Relaxed structures: I222 Ag2BaSnSe4(100) on P31c Si3N4(10-10)

2 cells of Ag2BaSnSe4(100) on 3 of Si3N4(10-10), with [010] along [1-210]; the film is strained by +3.5% and +0.9% in the plane and −1.8% along its normal. The learned potential PET-MAD placed the film on the substrate, for up to three pairs of terminations. DFT then relaxed up to 6 Å on each side of the interface, with the rest of the substrate held and the rest of the film rigid, and the same atoms of each slab alone.

The interface (28 Ag, 14 Ba, 144 N, 56 Se, 108 Si and 14 Sn atoms), relaxed in r2SCAN+rVV10:
364
Lattice="0 7.7442 0 -16.8408 0 0 0 0 57.6" pbc="T T F"
Si -11.271 0.753 6.924
Si -5.657 0.753 6.924
Si -0.043 0.753 6.924
N -15.243 1.053 7.066
N -9.63 1.053 7.066
N -4.016 1.053 7.066
N -14.652 3.832 7.201
N -9.039 3.832 7.201
N -3.425 3.832 7.201
N -12.565 1.631 7.396
N -6.952 1.631 7.396
N -1.338 1.631 7.396
N -16.761 6.882 7.415
N -11.148 6.882 7.415
N -5.534 6.882 7.415
Si -14.201 2.337 7.548
Si -8.588 2.337 7.548
Si -2.974 2.337 7.548
N -13.89 6.314 7.772
N -8.276 6.314 7.772
N -2.663 6.314 7.772
Si -15.16 7.311 8.026
Si -9.547 7.311 8.026
Si -3.933 7.311 8.026
Si -14.182 4.718 8.516
Si -8.569 4.718 8.516
Si -2.955 4.718 8.516
Si -12.386 6.425 8.535
Si -6.773 6.425 8.535
Si -1.159 6.425 8.535
Si -12.435 1.581 9.214
Si -6.821 1.581 9.214
Si -1.208 1.581 9.214
N -12.495 4.861 9.211
N -6.881 4.861 9.211
N -1.267 4.861 9.211
N -13.948 2.305 9.365
N -8.334 2.305 9.365
N -2.721 2.305 9.365
N -16.674 2.429 9.703
N -11.06 2.429 9.703
N -5.447 2.429 9.703
N -15.256 7.73 9.696
N -12.379 7.704 9.709
N -9.642 7.73 9.696
N -6.766 7.704 9.709
N -4.028 7.73 9.696
N -1.152 7.704 9.709
N -15.373 4.974 9.829
N -9.76 4.974 9.829
N -4.146 4.974 9.829
Si -11.258 4.106 10.141
Si -5.645 4.106 10.141
Si -0.031 4.106 10.141
Si -15.241 1.611 10.227
Si -9.627 1.611 10.227
Si -4.014 1.611 10.227
Si -15.224 6.413 10.779
Si -9.611 6.413 10.779
Si -3.997 6.413 10.779
Si -12.399 7.4 11.382
Si -6.785 7.4 11.382
Si -1.172 7.4 11.382
N -16.618 6.506 11.801
N -13.823 6.502 11.778
N -11.004 6.506 11.801
N -8.209 6.502 11.778
N -5.39 6.506 11.801
N -2.595 6.502 11.778
N -15.311 1.687 11.948
N -9.697 1.687 11.948
N -4.083 1.687 11.948
N -11.543 3.872 11.873
N -5.929 3.872 11.873
N -0.316 3.872 11.873
N -12.504 1.158 12.253
N -6.89 1.158 12.253
N -1.277 1.158 12.253
Si -11.228 2.301 12.524
Si -5.615 2.301 12.524
Si -0.001 2.301 12.524
Si -11.228 5.221 12.908
Si -5.615 5.221 12.908
Si -0.001 5.221 12.908
Si -14.035 1.349 13.073
Si -8.422 1.349 13.073
Si -2.808 1.349 13.073
Si -14.035 6.173 13.457
Si -8.422 6.173 13.457
Si -2.808 6.173 13.457
N -15.311 5.03 13.728
N -9.697 5.03 13.728
N -4.083 5.03 13.728
N -12.504 5.559 14.033
N -6.89 5.559 14.033
N -1.277 5.559 14.033
N -14.35 0 14.108
N -8.736 0 14.108
N -3.123 0 14.108
N -13.816 2.628 14.231
N -8.203 2.628 14.231
N -2.589 2.628 14.231
N -16.623 2.664 14.21
N -11.01 2.664 14.21
N -5.396 2.664 14.21
Si -15.2 3.558 14.644
Si -9.587 3.558 14.644
Si -3.973 3.558 14.644
Si -12.394 2.557 15.223
Si -6.78 2.557 15.223
Si -1.166 2.557 15.223
Si -14.035 0.222 15.794
Si -8.422 0.222 15.794
Si -2.808 0.222 15.794
Si -12.394 5.501 15.766
Si -6.78 5.501 15.766
Si -1.166 5.501 15.766
N -12.504 1.028 16.039
N -6.89 1.028 16.039
N -1.277 1.028 16.039
N -15.197 3.872 16.344
N -12.39 3.872 16.344
N -9.584 3.872 16.344
N -6.777 3.872 16.344
N -3.97 3.872 16.344
N -1.163 3.872 16.344
N -13.816 6.324 16.323
N -8.203 6.324 16.323
N -2.589 6.324 16.323
N -16.623 6.324 16.365
N -11.01 6.324 16.365
N -5.396 6.324 16.365
N -15.311 1.028 16.649
N -9.697 1.028 16.649
N -4.083 1.028 16.649
Si -11.228 0.222 16.894
Si -5.615 0.222 16.894
Si -0.001 0.222 16.894
Si -15.2 5.501 16.922
Si -9.587 5.501 16.922
Si -3.973 5.501 16.922
Si -15.2 2.557 17.465
Si -9.587 2.557 17.465
Si -3.973 2.557 17.465
Si -12.394 3.558 18.044
Si -6.78 3.558 18.044
Si -1.166 3.558 18.044
N -16.623 2.628 18.457
N -11.01 2.628 18.457
N -5.396 2.628 18.457
N -13.816 2.664 18.478
N -8.203 2.664 18.478
N -2.589 2.664 18.478
N -11.543 0 18.579
N -5.929 0 18.579
N -0.316 0 18.579
N -15.311 5.559 18.655
N -9.697 5.559 18.655
N -4.083 5.559 18.655
N -12.504 5.03 18.96
N -6.89 5.03 18.96
N -1.277 5.03 18.96
Si -11.228 6.173 19.23
Si -5.615 6.173 19.23
Si -0.001 6.173 19.23
Si -11.228 1.349 19.615
Si -5.615 1.349 19.615
Si -0.001 1.349 19.615
Si -14.035 5.221 19.78
Si -8.422 5.221 19.78
Si -2.808 5.221 19.78
Si -14.035 2.301 20.164
Si -8.422 2.301 20.164
Si -2.808 2.301 20.164
N -15.311 1.158 20.435
N -9.697 1.158 20.435
N -4.083 1.158 20.435
N -12.502 1.685 20.724
N -1.264 1.716 20.735
N -6.868 1.72 20.76
N -14.358 3.882 20.828
N -8.716 3.88 20.836
N -3.106 3.886 20.849
N -16.622 6.508 20.909
N -13.799 6.503 20.914
N -11.009 6.52 20.917
N -8.201 6.499 20.931
N -5.395 6.509 20.911
N -2.586 6.505 20.904
Si -15.194 7.406 21.322
Si -3.974 7.409 21.328
Si -9.598 7.418 21.357
Si -12.396 6.434 21.939
Si -6.783 6.417 21.914
Si -1.177 6.432 21.91
Si -12.387 1.645 22.453
Si -6.828 1.635 22.49
Si -1.174 1.635 22.461
Si -14.067 4.118 22.537
Si -8.433 4.115 22.536
Si -2.792 4.128 22.556
N -12.519 4.927 22.793
N -6.902 4.94 22.84
N -1.314 4.993 22.878
N -12.376 0.017 23.043
N -1.224 0.001 22.982
N -13.815 2.46 22.974
N -11.015 2.498 23.036
N -8.235 2.459 23.037
N -2.615 2.458 22.998
N -15.157 7.715 22.988
N -9.612 7.73 23.048
N -6.795 7.735 23.007
N -4.003 7.718 23.009
N -16.702 2.348 23.273
N -5.497 2.44 23.332
N -9.681 4.925 23.428
Si -15.167 1.593 23.514
N -15.249 4.919 23.506
N -4.069 4.907 23.486
Si -9.636 1.622 23.595
Si -3.952 1.593 23.554
Si -11.234 4.122 23.652
Si -5.66 4.251 23.86
Si -0.081 4.727 24.139
Si -15.158 6.502 24.229
Si -3.969 6.474 24.243
Si -9.664 6.46 24.262
Si -1.163 7.345 24.667
Si -6.849 7.359 24.681
Si -12.396 7.475 24.763
N -16.714 6.316 24.944
Si -0.105 2.258 25.075
N -5.446 6.52 25.138
N -15.341 1.627 25.227
N -11.086 6.514 25.227
N -9.736 1.587 25.324
N -4.113 1.589 25.281
Si -5.732 2.217 25.278
N -11.489 3.819 25.315
N -8.345 6.785 25.331
N -2.714 6.885 25.332
N -13.95 6.959 25.357
N -1.224 1.077 25.543
N -6.051 3.832 25.477
N -0.502 3.798 25.474
N -6.943 1.097 25.562
N -12.517 1.191 25.66
Si -11.227 2.256 25.947
Si -2.836 0.764 26.087
Si -8.541 0.664 26.207
Si -14.164 0.847 26.204
Sn -11.536 5.188 26.867
Se -5.425 6.56 27.063
Ba -7.893 4.447 27.457
Sn -3.756 4.459 27.551
Se -13.973 5.303 27.615
Ba -0.153 4.485 27.884
Se -10.962 2.799 28.116
Se -2.817 1.357 28.235
Ag -8.863 0.737 28.544
Ag -5.617 1.091 28.522
Ag -14.515 1.382 28.511
Ag -0.515 0.183 28.982
Se -10.383 6.304 29.136
Se -5.464 3.523 29.369
Se -14.097 3.783 29.466
Se -2.441 6.002 29.599
Se -14.924 7.174 30.153
Se -6.219 6.987 30.319
Se -8.967 2.462 30.518
Se -0.731 2.48 30.486
Ag -10.357 4.822 31.43
Ba -11.711 0.885 31.497
Ba -3.429 0.789 31.639
Ag -2.014 4.631 31.643
Ag -4.98 4.762 31.635
Ag -13.393 5.001 31.585
Sn -7.513 0.862 31.754
Sn -16.036 0.972 31.81
Se -14.501 2.393 33.145
Se -6.08 2.393 33.145
Se -9.021 7.148 33.143
Se -0.601 7.148 33.143
Se -10.283 3.263 33.776
Se -1.863 3.263 33.776
Se -13.234 6.282 33.776
Se -4.814 6.282 33.776
Ag -14.467 0.886 35.208
Ag -9.054 0.907 35.212
Ag -6.047 0.886 35.208
Ag -0.633 0.907 35.212
Ba -15.97 4.774 35.209
Sn -11.761 4.77 35.203
Ba -7.55 4.774 35.209
Sn -3.34 4.77 35.203
Se -13.231 3.276 36.648
Se -4.811 3.276 36.648
Se -10.291 6.265 36.65
Se -1.87 6.265 36.65
Se -9.024 2.41 37.281
Se -0.603 2.41 37.281
Se -14.493 7.135 37.28
Se -6.073 7.135 37.28
Sn -15.971 0.898 38.708
Ba -11.76 0.901 38.714
Sn -7.551 0.898 38.708
Ba -3.34 0.901 38.714
Ag -13.264 4.779 38.717
Ag -10.257 4.758 38.713
Ag -4.843 4.779 38.717
Ag -1.837 4.758 38.713
Se -14.501 2.393 40.154
Se -6.08 2.393 40.154
Se -9.021 7.148 40.153
Se -0.601 7.148 40.153
Se -10.283 3.263 40.785
Se -1.863 3.263 40.785
Se -13.234 6.282 40.785
Se -4.814 6.282 40.785
Ag -14.467 0.886 42.218
Ag -9.054 0.907 42.222
Ag -6.047 0.886 42.218
Ag -0.633 0.907 42.222
Ba -15.97 4.774 42.219
Sn -11.761 4.77 42.212
Ba -7.55 4.774 42.219
Sn -3.34 4.77 42.212
Se -13.231 3.276 43.658
Se -4.811 3.276 43.658
Se -10.291 6.265 43.659
Se -1.87 6.265 43.659
Se -9.024 2.41 44.29
Se -0.603 2.41 44.29
Se -14.493 7.135 44.29
Se -6.073 7.135 44.29
Ba -11.759 0.903 45.589
Ba -3.339 0.903 45.589
Sn -15.969 0.899 45.724
Sn -7.548 0.899 45.724
Ag -10.209 4.701 45.779
Ag -1.788 4.701 45.779
Ag -13.329 4.854 45.772
Ag -4.909 4.854 45.772
Se -14.504 2.472 47.054
Se -6.084 2.472 47.054
Se -9.014 7.08 47.06
Se -0.594 7.08 47.06
Se -10.361 3.132 47.942
Se -1.94 3.132 47.942
Se -13.152 6.413 47.946
Se -4.731 6.413 47.946
Ag -10.345 0.604 49.044
Ag -1.925 0.604 49.044
Ag -13.194 1.187 49.048
Ag -4.774 1.187 49.048
Ba -15.971 4.776 48.981
Ba -7.55 4.776 48.981
Sn -11.757 4.769 49.418
Sn -3.337 4.769 49.418
Se -13.369 3.291 50.656
Se -4.949 3.291 50.656
Se -10.147 6.253 50.659
Se -1.727 6.253 50.659

The strained slab of I222 Ag2BaSnSe4(100) alone (28 Ag, 14 Ba, 56 Se and 14 Sn atoms), relaxed in r2SCAN+rVV10:
112
Lattice="0 7.7442 0 -16.8408 0 0 0 0 38.4" pbc="T T F"
Se -10.148 3.275 7.265
Se -1.728 3.276 7.264
Se -13.34 6.266 7.263
Se -4.918 6.266 7.264
Sn -11.743 4.772 8.499
Sn -3.323 4.772 8.499
Ag -13.136 0.602 8.889
Ag -4.717 0.602 8.891
Ag -10.341 1.196 8.894
Ag -1.922 1.198 8.895
Ba -15.954 4.773 8.933
Ba -7.533 4.773 8.933
Se -13.127 3.127 9.978
Se -4.706 3.127 9.978
Se -10.359 6.421 9.976
Se -1.94 6.421 9.975
Se -14.486 7.087 10.849
Se -6.066 7.086 10.85
Se -8.998 2.465 10.852
Se -0.578 2.465 10.852
Ag -13.296 4.728 12.123
Ag -4.871 4.726 12.124
Ag -10.188 4.833 12.127
Ag -1.772 4.833 12.126
Sn -15.951 0.904 12.192
Sn -7.531 0.904 12.192
Ba -11.742 0.907 12.348
Ba -3.321 0.906 12.348
Se -14.482 2.399 13.63
Se -6.062 2.399 13.63
Se -9.002 7.155 13.628
Se -0.582 7.155 13.628
Se -10.264 3.269 14.26
Se -1.844 3.269 14.26
Se -13.215 6.288 14.26
Se -4.795 6.288 14.26
Ag -14.449 0.893 15.693
Ag -9.035 0.913 15.697
Ag -6.028 0.893 15.693
Ag -0.615 0.913 15.697
Ba -15.951 4.78 15.694
Sn -11.742 4.776 15.688
Ba -7.531 4.78 15.694
Sn -3.322 4.776 15.688
Se -13.213 3.283 17.133
Se -4.792 3.283 17.133
Se -10.272 6.271 17.134
Se -1.852 6.271 17.134
Se -9.005 2.416 17.765
Se -0.585 2.416 17.765
Se -14.475 7.141 17.765
Se -6.054 7.141 17.765
Sn -15.952 0.904 19.192
Ba -11.741 0.908 19.198
Sn -7.532 0.904 19.192
Ba -3.321 0.908 19.198
Ag -13.245 4.786 19.201
Ag -10.238 4.765 19.198
Ag -4.825 4.786 19.201
Ag -1.818 4.765 19.198
Se -14.482 2.399 20.639
Se -6.062 2.399 20.639
Se -9.002 7.155 20.637
Se -0.582 7.155 20.637
Se -10.264 3.269 21.27
Se -1.844 3.269 21.27
Se -13.215 6.288 21.27
Se -4.795 6.288 21.27
Ag -14.449 0.893 22.702
Ag -9.035 0.913 22.706
Ag -6.028 0.893 22.702
Ag -0.615 0.913 22.706
Ba -15.951 4.78 22.703
Sn -11.742 4.776 22.697
Ba -7.531 4.78 22.703
Sn -3.322 4.776 22.697
Se -13.213 3.283 24.142
Se -4.792 3.283 24.142
Se -10.272 6.271 24.144
Se -1.852 6.271 24.144
Se -9.005 2.416 24.775
Se -0.585 2.416 24.775
Se -14.475 7.141 24.774
Se -6.054 7.141 24.774
Ba -11.74 0.909 26.074
Ba -3.32 0.909 26.074
Sn -15.95 0.905 26.208
Sn -7.53 0.905 26.208
Ag -10.19 4.707 26.263
Ag -1.77 4.707 26.263
Ag -13.311 4.86 26.256
Ag -4.89 4.86 26.256
Se -14.486 2.478 27.539
Se -6.065 2.478 27.539
Se -8.996 7.087 27.544
Se -0.576 7.087 27.544
Se -10.342 3.138 28.427
Se -1.922 3.138 28.427
Se -13.133 6.42 28.431
Se -4.713 6.42 28.431
Ag -10.327 0.61 29.529
Ag -1.906 0.61 29.529
Ag -13.176 1.193 29.532
Ag -4.755 1.193 29.532
Ba -15.952 4.782 29.465
Ba -7.532 4.782 29.465
Sn -11.739 4.775 29.903
Sn -3.318 4.775 29.903
Se -13.351 3.297 31.14
Se -4.93 3.297 31.14
Se -10.128 6.259 31.144
Se -1.708 6.259 31.144

The interface (28 Ag, 14 Ba, 144 N, 56 Se, 108 Si and 14 Sn atoms), relaxed in r2SCAN+rVV10:
364
Lattice="0 7.7442 0 -16.8408 0 0 0 0 60.48" pbc="T T F"
N -15.998 6.242 7.931
N -10.384 6.242 7.931
N -4.771 6.242 7.931
N -15.323 1.291 8.114
N -9.709 1.291 8.114
N -4.096 1.291 8.114
N -14.057 3.973 8.512
N -8.443 3.973 8.512
N -2.829 3.973 8.512
Si -16.163 0.008 8.622
Si -10.549 0.008 8.622
Si -4.936 0.008 8.622
Si -15.002 5.329 8.814
Si -9.388 5.329 8.814
Si -3.775 5.329 8.814
Si -15.087 2.566 9.123
Si -9.474 2.566 9.123
Si -3.86 2.566 9.123
Si -12.681 3.574 9.781
Si -7.068 3.574 9.781
Si -1.454 3.574 9.781
N -16.703 2.799 10.018
N -11.09 2.799 10.018
N -5.476 2.799 10.018
N -11.396 0 10.164
N -5.782 0 10.164
N -0.168 0 10.164
N -13.826 2.407 10.321
N -8.212 2.407 10.321
N -2.599 2.407 10.321
N -15.297 5.553 10.487
N -9.683 5.553 10.487
N -4.07 5.553 10.487
N -12.568 5.07 10.686
N -6.954 5.07 10.686
N -1.34 5.07 10.686
Si -11.244 6.179 10.941
Si -5.631 6.179 10.941
Si -0.017 6.179 10.941
Si -11.261 1.431 11.209
Si -5.647 1.431 11.209
Si -0.034 1.431 11.209
Si -14.044 5.232 11.604
Si -8.431 5.232 11.604
Si -2.817 5.232 11.604
Si -14.056 2.238 11.97
Si -8.442 2.238 11.97
Si -2.828 2.238 11.97
N -15.398 1.181 12.183
N -9.784 1.181 12.183
N -4.171 1.181 12.183
N -12.493 1.651 12.47
N -6.88 1.651 12.47
N -1.266 1.651 12.47
N -14.347 3.848 12.574
N -8.733 3.848 12.574
N -3.12 3.848 12.574
N -16.66 6.541 12.629
N -11.046 6.541 12.629
N -5.433 6.541 12.629
N -13.847 6.516 12.723
N -8.233 6.516 12.723
N -2.62 6.516 12.723
Si -15.254 7.454 13.085
Si -9.64 7.454 13.085
Si -4.027 7.454 13.085
Si -12.394 6.429 13.671
Si -6.78 6.429 13.671
Si -1.166 6.429 13.671
Si -12.394 1.629 14.214
Si -6.78 1.629 14.214
Si -1.166 1.629 14.214
Si -14.035 4.094 14.242
Si -8.422 4.094 14.242
Si -2.808 4.094 14.242
N -12.504 4.9 14.487
N -6.89 4.9 14.487
N -1.277 4.9 14.487
N -15.197 0 14.792
N -12.39 0 14.792
N -9.584 0 14.792
N -6.777 0 14.792
N -3.97 0 14.792
N -1.163 0 14.792
N -16.623 2.452 14.813
N -13.816 2.452 14.771
N -11.01 2.452 14.813
N -8.203 2.452 14.771
N -5.396 2.452 14.813
N -2.589 2.452 14.771
N -15.311 4.9 15.097
N -9.697 4.9 15.097
N -4.083 4.9 15.097
Si -11.228 4.094 15.341
Si -5.615 4.094 15.341
Si -0.001 4.094 15.341
Si -15.2 1.629 15.37
Si -9.587 1.629 15.37
Si -3.973 1.629 15.37
Si -15.2 6.429 15.913
Si -9.587 6.429 15.913
Si -3.973 6.429 15.913
Si -12.394 7.431 16.491
Si -6.78 7.431 16.491
Si -1.166 7.431 16.491
N -16.623 6.5 16.905
N -13.816 6.536 16.926
N -11.01 6.5 16.905
N -8.203 6.536 16.926
N -5.396 6.5 16.905
N -2.589 6.536 16.926
N -11.543 3.872 17.027
N -5.929 3.872 17.027
N -0.316 3.872 17.027
N -15.311 1.687 17.103
N -9.697 1.687 17.103
N -4.083 1.687 17.103
N -12.504 1.158 17.408
N -6.89 1.158 17.408
N -1.277 1.158 17.408
Si -11.228 2.301 17.678
Si -5.615 2.301 17.678
Si -0.001 2.301 17.678
Si -11.228 5.221 18.062
Si -5.615 5.221 18.062
Si -0.001 5.221 18.062
Si -14.035 1.349 18.228
Si -8.422 1.349 18.228
Si -2.808 1.349 18.228
Si -14.035 6.173 18.612
Si -8.422 6.173 18.612
Si -2.808 6.173 18.612
N -15.311 5.03 18.883
N -9.697 5.03 18.883
N -4.083 5.03 18.883
N -12.504 5.559 19.188
N -6.89 5.559 19.188
N -1.277 5.559 19.188
N -14.35 0 19.263
N -8.736 0 19.263
N -3.123 0 19.263
N -13.816 2.628 19.386
N -8.203 2.628 19.386
N -2.589 2.628 19.386
N -16.623 2.664 19.365
N -11.01 2.664 19.365
N -5.396 2.664 19.365
Si -15.2 3.558 19.799
Si -9.587 3.558 19.799
Si -3.973 3.558 19.799
Si -12.394 2.557 20.377
Si -6.78 2.557 20.377
Si -1.166 2.557 20.377
Si -14.035 0.222 20.949
Si -8.422 0.222 20.949
Si -2.808 0.222 20.949
Si -12.394 5.501 20.92
Si -6.78 5.501 20.92
Si -1.166 5.501 20.92
N -12.504 1.028 21.193
N -6.89 1.028 21.193
N -1.277 1.028 21.193
N -15.197 3.872 21.499
N -12.39 3.872 21.499
N -9.584 3.872 21.499
N -6.777 3.872 21.499
N -3.97 3.872 21.499
N -1.163 3.872 21.499
N -16.623 6.324 21.52
N -13.816 6.324 21.478
N -11.01 6.324 21.52
N -8.203 6.324 21.478
N -5.396 6.324 21.52
N -2.589 6.324 21.478
N -15.311 1.028 21.804
N -9.697 1.028 21.804
N -4.083 1.028 21.804
Si -11.228 0.222 22.048
Si -5.615 0.222 22.048
Si -0.001 0.222 22.048
Si -15.2 5.501 22.077
Si -9.587 5.501 22.077
Si -3.973 5.501 22.077
Si -15.204 2.561 22.586
Si -9.578 2.554 22.604
Si -3.981 2.566 22.634
Si -12.368 3.516 23.158
Si -6.785 3.599 23.216
Si -1.168 3.599 23.213
N -16.626 2.636 23.551
N -13.806 2.643 23.577
N -10.997 2.592 23.583
N -8.21 2.694 23.629
N -5.407 2.654 23.634
N -2.617 2.733 23.673
N -11.545 7.711 23.718
N -0.274 7.727 23.748
N -5.893 0.027 23.754
N -15.371 5.426 23.783
N -9.717 5.544 23.848
N -4.068 5.579 23.843
N -12.496 4.968 24.024
N -6.901 5.064 24.165
N -1.258 5.064 24.161
Si -11.297 6.138 24.397
Si -5.603 6.2 24.434
Si -16.794 6.171 24.465
Si -11.229 1.318 24.724
Si -16.813 1.376 24.701
Si -5.614 1.379 24.8
Si -14.038 5.074 24.821
Si -8.451 5.221 25.009
Si -2.759 5.367 24.987
Si -13.989 2.274 25.242
Si -8.464 2.32 25.292
Si -2.783 2.415 25.372
N -9.704 1.13 25.548
N -15.312 1.214 25.561
N -4.097 1.302 25.694
N -13.833 6.48 25.664
N -12.485 1.64 25.821
N -1.184 1.875 25.806
N -6.941 1.688 25.895
N -14.193 3.793 25.971
N -2.504 6.733 26.047
N -8.696 3.841 26.051
N -2.999 4.011 26.097
N -11.197 6.508 26.125
N -5.391 6.616 26.115
N -8.293 6.513 26.184
N -16.534 6.582 26.176
Si -14.993 7.473 26.376
Si -9.741 7.393 26.461
Si -3.956 7.517 26.513
Si -12.796 6.422 27.025
Si -6.786 6.391 27.196
Si -1.109 6.733 27.208
Si -12.651 1.332 27.513
Si -7.189 1.357 27.544
Si -0.744 1.932 27.466
N -13.784 0.051 27.68
Si -13.831 3.837 27.682
Si -8.168 4.035 27.733
Si -2.37 4.146 27.683
N -6.791 4.929 27.983
N -13.098 5.241 28.133
N -0.742 0.378 28.153
N -2.138 2.601 28.255
N -1.572 5.457 28.252
N -6.877 7.699 28.283
Se -16.06 3.374 28.448
Se -10.719 0.314 28.531
N -7.993 2.471 28.456
N -13.058 2.582 28.457
Se -4.078 7.563 28.877
Se -9.983 4.701 29.019
Sn -2.046 1.11 29.781
Sn -9.798 2.338 29.98
Ag -7.608 5.995 30.111
Ag -0.502 5.264 30.235
Ba -14.453 1.292 30.342
Ag -3.657 5.257 30.253
Ag -12.744 5.373 30.25
Ba -6.064 1.708 30.616
Se -8.805 0.371 31.444
Se -3.108 2.985 31.397
Se -11.755 2.978 31.608
Se -0.585 7.742 31.575
Se -16.035 3.939 32.126
Se -7.58 4.213 32.072
Se -12.957 6.862 32.277
Se -4.474 6.927 32.263
Ag -0.439 1.743 33.469
Ag -11.693 1.483 33.615
Ag -3.375 1.597 33.605
Sn -14.535 5.372 33.604
Ba -10.318 5.375 33.607
Sn -6.036 5.469 33.621
Ag -8.738 1.503 33.694
Ba -1.84 5.419 33.758
Se -13.029 3.92 35.059
Se -4.608 3.92 35.059
Se -15.969 6.909 35.06
Se -7.549 6.909 35.06
Se -11.767 0.034 35.691
Se -3.346 0.034 35.691
Se -8.816 3.054 35.691
Se -0.395 3.054 35.691
Ba -14.5 1.545 37.125
Sn -10.289 1.542 37.119
Ba -6.08 1.545 37.125
Sn -1.869 1.542 37.119
Ag -16.003 5.402 37.124
Ag -12.996 5.423 37.128
Ag -7.582 5.402 37.124
Ag -4.576 5.423 37.128
Se -8.818 0.048 38.563
Se -0.398 0.048 38.563
Se -11.759 3.037 38.565
Se -3.339 3.037 38.565
Se -15.977 3.906 39.196
Se -7.557 3.906 39.196
Se -13.026 6.926 39.196
Se -4.606 6.926 39.196
Ag -11.793 1.53 40.629
Ag -3.372 1.53 40.629
Ag -8.786 1.551 40.632
Ag -0.365 1.551 40.632
Sn -14.499 5.414 40.623
Ba -10.29 5.417 40.63
Sn -6.079 5.414 40.623
Ba -1.869 5.417 40.63
Se -13.029 3.92 42.068
Se -4.608 3.92 42.068
Se -15.969 6.909 42.07
Se -7.549 6.909 42.07
Se -11.767 0.034 42.701
Se -3.346 0.034 42.701
Se -8.816 3.054 42.701
Se -0.395 3.054 42.701
Ba -14.5 1.545 44.134
Sn -10.289 1.542 44.128
Ba -6.08 1.545 44.134
Sn -1.869 1.542 44.128
Ag -16.003 5.402 44.133
Ag -12.996 5.423 44.137
Ag -7.582 5.402 44.133
Ag -4.576 5.423 44.137
Se -8.818 0.048 45.573
Se -0.398 0.048 45.573
Se -11.759 3.037 45.575
Se -3.339 3.037 45.575
Se -15.977 3.906 46.205
Se -7.557 3.906 46.205
Se -13.026 6.926 46.206
Se -4.606 6.926 46.206
Ba -10.291 5.418 47.505
Ba -1.87 5.418 47.505
Sn -14.501 5.414 47.639
Sn -6.081 5.414 47.639
Ag -11.841 1.472 47.694
Ag -3.421 1.472 47.694
Ag -8.72 1.625 47.687
Ag -0.3 1.625 47.687
Se -13.035 3.852 48.975
Se -4.615 3.852 48.975
Se -15.966 6.987 48.97
Se -7.546 6.987 48.97
Se -8.898 3.185 49.862
Se -0.478 3.185 49.862
Se -11.689 7.648 49.858
Se -3.268 7.648 49.858
Ba -14.499 1.548 50.896
Ba -6.079 1.548 50.896
Ag -11.704 5.12 50.96
Ag -3.284 5.12 50.96
Ag -8.855 5.702 50.963
Ag -0.435 5.702 50.963
Sn -10.292 1.541 51.334
Sn -1.872 1.541 51.334
Se -8.68 0.062 52.571
Se -0.26 0.062 52.571
Se -11.903 3.024 52.575
Se -3.482 3.024 52.575
